Relaxed point defects in GdZrCu4Si4 (P4/mmm)

Each is one defect in a periodic cell, named by the atoms that it adds and removes. Nearby atoms may have rearranged, and its site needn't be the most stable one. Unless it was free, the lattice is the bulk crystal's, which may come from another functional.

One Cu vacancy (Cu31Gd8Si32Zr8), relaxed in r2SCAN:
79
Lattice="-7.7599 7.7599 0 -7.7599 -7.7599 0 3.8799 -3.8799 9.9501" pbc="T T T"
Gd -7.76 -3.88 0.023
Gd -3.886 -3.887 0.005
Gd -11.645 0.006 0.002
Gd -7.761 0.001 0.004
Gd -3.874 0.007 0.005
Gd 0.001 0 0.023
Gd -7.759 3.88 0.004
Gd -3.874 3.874 0.002
Si -9.605 -5.819 1.234
Si -5.914 -5.821 1.235
Si -9.699 -1.933 1.182
Si -5.823 -1.933 1.187
Si -1.937 -1.947 1.187
Si -9.709 1.939 1.185
Si -5.81 1.941 1.185
Si -5.82 5.813 1.182
Cu -5.806 -7.766 2.53
Cu -3.906 -5.822 2.523
Cu -9.714 -3.874 2.53
Cu -5.808 -3.877 2.529
Cu -1.937 -3.884 2.531
Cu -11.64 -1.94 2.532
Cu -3.88 -1.94 2.532
Cu -9.699 0.002 2.531
Cu -5.823 0.004 2.531
Cu -1.951 -0.003 2.529
Cu -7.76 1.94 2.54
Cu -3.854 1.942 2.523
Cu -5.821 3.878 2.531
Cu -7.762 -2 2.557
Cu 0.002 -1.88 2.557
Si -7.759 -7.575 3.742
Si -7.761 -4.065 3.741
Si -3.872 -3.881 3.831
Si -11.632 -0.001 3.835
Si -7.761 -0.026 3.826
Si -3.887 0.002 3.831
Si -7.759 3.906 3.826
Si -3.888 3.881 3.835
Zr -5.824 -9.694 4.981
Zr -5.819 -5.822 4.96
Zr -9.696 -1.946 4.981
Zr -5.827 -1.946 4.974
Zr -1.932 -1.934 4.974
Zr -9.698 1.938 4.976
Zr -5.821 1.942 4.976
Zr -1.941 1.942 4.96
Si -3.879 -7.769 6.125
Si -11.641 -3.871 6.125
Si -7.76 -3.871 6.065
Si -3.878 -3.877 6.121
Si 0 -3.876 6.12
Si -7.76 -0.004 6.119
Si -3.881 -0.003 6.12
Si 0 -0.009 6.065
Cu -5.833 -7.768 7.416
Cu -7.76 -5.82 7.387
Cu -3.884 -5.821 7.418
Cu -9.686 -3.872 7.416
Cu -5.833 -3.882 7.409
Cu -1.94 -3.882 7.422
Cu -11.64 -1.94 7.444
Cu -7.762 -1.95 7.41
Cu -3.88 -1.94 7.42
Cu 0.002 -1.93 7.41
Cu -9.699 -0.009 7.428
Cu -5.82 0.002 7.422
Cu -1.927 0.002 7.409
Cu -7.76 1.94 7.419
Cu -3.876 1.941 7.418
Cu -5.82 3.889 7.427
Si -9.691 -5.818 8.764
Si -5.828 -5.822 8.764
Si -1.94 -5.822 8.771
Si -9.69 -1.942 8.793
Si -5.824 -1.942 8.767
Si -1.936 -1.938 8.767
Si 1.93 -1.938 8.793
Si -5.82 1.942 8.771

One interstitial H atom (Cu16Gd4HSi16Zr4), relaxed in r2SCAN with the lattice free:
41
Lattice="7.7569 0 -0.0003 -3.8789 -3.8857 9.9769 -15.5146 -15.5428 19.9542" pbc="T T T"
Cu 0.013 -1.929 2.54
Cu 3.89 -1.929 2.535
Si -3.849 -3.885 6.123
Si 0.028 -3.9 6.125
Cu -1.91 -3.865 7.443
Cu 1.969 -3.867 7.438
Si -5.799 -5.815 8.794
Si -1.925 -5.815 8.794
Gd -3.868 -7.75 9.983
Gd 0.015 -7.749 9.984
Si -5.803 -5.815 11.162
Si -1.93 -5.815 11.162
Cu -7.733 -9.701 12.51
Cu -3.845 -9.701 12.524
Cu -5.8 -7.754 12.514
Cu -1.924 -7.76 12.506
Si -7.743 -7.759 13.807
Si -3.86 -7.756 13.811
Zr -9.67 -9.701 14.962
Zr -5.791 -9.701 14.967
Si -7.728 -11.631 16.1
Si -3.851 -11.616 16.102
Cu -5.789 -11.651 17.42
Cu -9.667 -11.649 17.416
Cu -7.74 -9.701 17.417
Cu -3.858 -9.701 17.426
Si -9.618 -13.586 18.777
Si -5.878 -13.586 18.767
H -11.336 -13.586 18.965
Gd -15.503 -15.537 19.96
Gd -11.62 -15.538 19.962
Si -13.555 -13.586 21.133
Si -9.656 -13.586 21.163
Cu -13.56 -15.527 22.483
Cu -9.679 -15.533 22.491
Si -15.496 -15.531 23.788
Si -11.622 -15.528 23.784
Zr -13.56 -17.472 24.928
Zr -9.692 -17.472 24.914
Cu -15.552 -17.472 27.282
Cu -11.631 -17.472 27.337

One interstitial He atom (Cu32Gd8HeSi32Zr8), relaxed in r2SCAN with the lattice free:
81
Lattice="-7.7732 -7.7754 -0.0001 -7.7687 7.7708 0.0002 3.8843 -3.8854 -9.9968" pbc="T T T"
Si -1.944 -5.803 -8.856
Si -5.787 -1.958 -8.855
Si 1.9 -1.957 -8.856
Si -1.943 1.886 -8.855
Si -5.83 -5.846 -8.831
Si -9.715 -1.96 -8.834
Si -1.944 -1.958 -8.832
Si -5.828 1.927 -8.814
Cu -3.996 -9.73 -7.518
Cu -5.837 -7.79 -7.476
Cu -1.948 -7.681 -7.519
Cu -7.773 -5.853 -7.475
Cu -3.887 -5.839 -7.475
Cu -9.714 -4.011 -7.52
Cu -5.823 -3.902 -7.476
Cu -1.946 -3.891 -7.466
Cu -7.664 -1.961 -7.518
Cu -3.876 -1.96 -7.465
Cu -0.011 -1.956 -7.464
Cu -5.822 -0.021 -7.468
Cu -1.942 -0.025 -7.466
Cu -7.776 1.934 -7.467
Cu -3.88 1.921 -7.467
Cu -5.835 3.876 -7.468
He -9.714 -1.962 -6.415
Si -3.887 -7.789 -6.158
Si -7.773 -3.902 -6.158
Si -3.888 -3.903 -6.162
Si -0.004 -3.898 -6.162
Si -7.774 -0.019 -6.158
Si -3.884 -0.018 -6.162
Si 0 -0.013 -6.162
Si -3.883 3.874 -6.158
Zr -5.83 -5.846 -5.022
Zr -5.835 -1.96 -5.01
Zr -1.944 -1.958 -5.012
Zr -9.715 1.92 -5.01
Zr -5.828 1.927 -5.013
Zr -1.941 1.934 -5.01
Zr -5.821 5.816 -5.01
Zr -9.715 -1.958 -4.582
Si -3.887 -3.902 -3.866
Si -3.882 -0.019 -3.869
Si -0.001 -0.014 -3.866
Si -7.774 3.874 -3.869
Si -7.751 -3.924 -3.844
Si -11.679 0.005 -3.844
Si -7.754 0.001 -3.846
Si -3.902 3.854 -3.846
Cu -1.944 -3.889 -2.563
Cu -3.874 -1.958 -2.564
Cu -0.014 -1.958 -2.564
Cu -5.814 -0.01 -2.557
Cu -1.943 -0.027 -2.563
Cu -7.765 1.941 -2.558
Cu -3.891 1.914 -2.558
Cu -5.842 3.865 -2.557
Cu -5.845 -7.779 -2.544
Cu -7.764 -5.86 -2.545
Cu -3.897 -5.831 -2.545
Cu -9.714 -3.948 -2.53
Cu -5.816 -3.911 -2.544
Cu -11.703 -1.96 -2.53
Cu -7.727 -1.961 -2.53
Cu -9.715 0.028 -2.529
Si -5.831 -5.845 -1.18
Si -9.715 -1.96 -1.226
Si -5.808 -1.955 -1.206
Si -1.944 -1.958 -1.19
Si -9.71 1.947 -1.206
Si -5.828 1.927 -1.194
Si -1.946 1.908 -1.206
Si -5.848 5.81 -1.206
Gd -7.773 -3.902 -0.008
Gd -11.656 -0.018 -0.008
Gd -7.766 -0.011 -0.024
Gd -3.887 -0.014 -0.022
Gd -11.652 3.873 -0.004
Gd -7.769 3.869 -0.021
Gd -3.89 3.866 -0.024
Gd -7.773 7.753 -0.004

One interstitial O atom (Cu32Gd8OSi32Zr8), relaxed in r2SCAN with the lattice free:
81
Lattice="-7.7494 -7.7518 0 -7.7361 7.7385 0 3.868 -3.8692 -10.0688" pbc="T T T"
Si -5.828 -5.816 -8.892
Si -1.96 -5.812 -8.904
Si -9.699 -1.944 -8.892
Si -5.828 -1.943 -8.893
Si -1.956 -1.943 -8.892
Si -5.827 1.93 -8.892
Si -1.953 1.933 -8.897
Si 1.915 -1.936 -8.357
Cu -7.776 -5.804 -7.523
Cu -3.878 -5.797 -7.519
Cu -9.687 -3.892 -7.524
Cu -5.825 -3.879 -7.529
Cu -1.975 -3.893 -7.52
Cu -7.763 -1.941 -7.528
Cu -3.893 -1.946 -7.528
Cu -9.68 0.007 -7.52
Cu -5.83 -0.007 -7.529
Cu -1.968 0.006 -7.524
Cu -7.777 1.911 -7.519
Cu -3.879 1.917 -7.523
Cu -5.818 -7.63 -7.429
Cu -0.142 -1.953 -7.428
Cu -11.513 -1.934 -7.428
Cu -5.837 3.744 -7.429
Si -3.858 -7.711 -6.16
Si -7.756 -3.872 -6.211
Si -3.899 -3.872 -6.191
Si -0.061 -3.914 -6.16
Si -7.756 -0.014 -6.191
Si -3.899 -0.014 -6.211
Si -0.043 0.022 -6.182
Si -3.863 3.843 -6.182
Zr -5.828 -1.943 -5.077
Zr 1.915 -1.936 -5.05
Zr -5.833 -5.818 -5.042
Zr -9.701 -1.949 -5.042
Zr -1.954 -1.937 -5.042
Zr -9.696 1.926 -5.007
Zr -5.822 1.932 -5.042
Zr -1.953 1.933 -5.034
Si -3.888 -3.883 -3.893
Si -7.726 -3.842 -3.925
Si -11.624 -0.003 -3.874
Si -7.767 -0.003 -3.893
Si -3.929 -0.044 -3.925
Si 0.005 -0.026 -3.902
Si -7.767 3.855 -3.874
Si -3.911 3.892 -3.902
Cu -7.645 -5.803 -2.656
Cu -9.686 -3.761 -2.655
Cu -1.969 -0.125 -2.655
Cu -4.01 1.917 -2.656
Cu -5.819 -7.761 -2.56
Cu -3.894 -5.81 -2.556
Cu -5.812 -3.862 -2.564
Cu -1.962 -3.877 -2.555
Cu -3.909 -1.958 -2.565
Cu -0.011 -1.952 -2.562
Cu -11.644 -1.934 -2.562
Cu -7.746 -1.928 -2.565
Cu -9.693 -0.01 -2.555
Cu -5.843 -0.024 -2.564
Cu -7.761 1.924 -2.556
Cu -5.836 3.875 -2.56
Si -1.953 1.933 -1.728
Si -5.831 -5.813 -1.192
Si -9.696 -1.947 -1.192
Si -5.828 -1.943 -1.18
Si -1.959 -1.939 -1.192
Si -9.696 1.926 -1.191
Si -5.824 1.927 -1.192
Si -5.821 5.802 -1.187
Gd -7.8 -3.917 -0.008
Gd -3.895 -3.876 -0.008
Gd -11.635 -0.014 -0.008
Gd -7.76 -0.01 -0.008
Gd -3.855 0.031 -0.008
Gd -0.062 0.042 -0.008
O -1.953 1.933 -0.008
Gd -3.844 3.824 -0.008
Gd -7.756 3.866 -0.008

One interstitial F atom (Cu32FGd8Si32Zr8, net moment 0.1 μB), relaxed in r2SCAN with the lattice free:
81
Lattice="-7.7897 -7.8199 0.0043 -7.7852 7.8154 -0.0029 3.8935 -3.9029 -9.9612" pbc="T T T"
F -9.732 -3.432 -8.887
Si -5.845 -9.753 -8.807
Si -5.839 -5.862 -8.818
Si -1.949 -5.86 -8.811
Si -1.946 -2.002 -8.813
Si -5.838 -1.94 -8.81
Si -9.736 -1.663 -8.78
Si -1.945 1.74 -8.764
Si -5.845 1.962 -8.816
Cu -5.849 -7.801 -7.451
Cu -3.898 -5.835 -7.454
Cu -0.001 -5.828 -7.454
Cu -5.816 -3.899 -7.481
Cu 1.92 -3.889 -7.474
Cu -3.895 -1.949 -7.454
Cu -5.833 0.018 -7.461
Cu -3.936 -9.65 -7.427
Cu -7.76 -5.864 -7.443
Cu -1.945 -3.928 -7.446
Cu 0.004 -1.945 -7.448
Cu -7.748 -1.835 -7.436
Cu -1.941 -0.14 -7.397
Cu -3.924 1.957 -7.445
Cu -1.953 -7.698 -7.346
Cu -9.739 -4.397 -7.026
Si -3.89 -3.889 -6.153
Si -11.741 -3.835 -6.165
Si -7.732 -3.833 -6.177
Si -7.777 -7.811 -6.122
Si -3.934 -7.75 -6.104
Si -0.004 -3.887 -6.143
Si -3.901 0.004 -6.139
Si -7.754 0.066 -6.12
Zr -9.735 -1.978 -5.06
Zr -5.859 -9.736 -4.988
Zr -5.834 -5.821 -4.986
Zr -1.95 -5.844 -4.981
Zr -1.947 -1.971 -4.996
Zr -5.824 -1.923 -4.995
Zr -5.85 1.99 -4.995
Zr -1.947 1.851 -4.902
Si -7.793 -3.899 -3.879
Si -3.888 -3.897 -3.865
Si -7.779 3.907 -3.852
Si -3.905 3.905 -3.865
Si -7.772 -7.834 -3.82
Si -11.692 -0.002 -3.822
Si -7.784 0.002 -3.84
Si -3.903 -0.013 -3.843
Cu -7.801 -5.846 -2.573
Cu -3.875 -5.843 -2.573
Cu -9.738 -3.915 -2.585
Cu -5.846 -3.855 -2.59
Cu -1.945 -3.914 -2.561
Cu -11.696 -1.97 -2.559
Cu -7.783 -1.958 -2.573
Cu -3.899 -1.96 -2.559
Cu -9.729 -0.007 -2.563
Cu -1.952 -0.02 -2.551
Cu -7.781 1.957 -2.559
Cu -3.908 1.952 -2.561
Cu -5.838 3.924 -2.553
Cu -5.841 -7.797 -2.498
Cu 0.011 -1.969 -2.545
Cu -5.842 0.013 -2.546
Si -5.841 -5.765 -1.263
Si -9.733 -1.967 -1.226
Si -1.949 -1.964 -1.216
Si -5.843 -1.943 -1.208
Si -9.724 1.951 -1.215
Si -5.841 1.961 -1.205
Si -1.956 1.954 -1.226
Si -5.837 5.856 -1.169
Gd -7.811 -3.893 -0.052
Gd -11.626 -0.016 -0.086
Gd -0.053 -0.011 -0.076
Gd -3.877 -3.891 -0.047
Gd -7.79 -0.006 -0.035
Gd -3.894 -0.005 -0.03
Gd -7.791 3.884 -0.034
Gd -3.886 3.884 -0.041
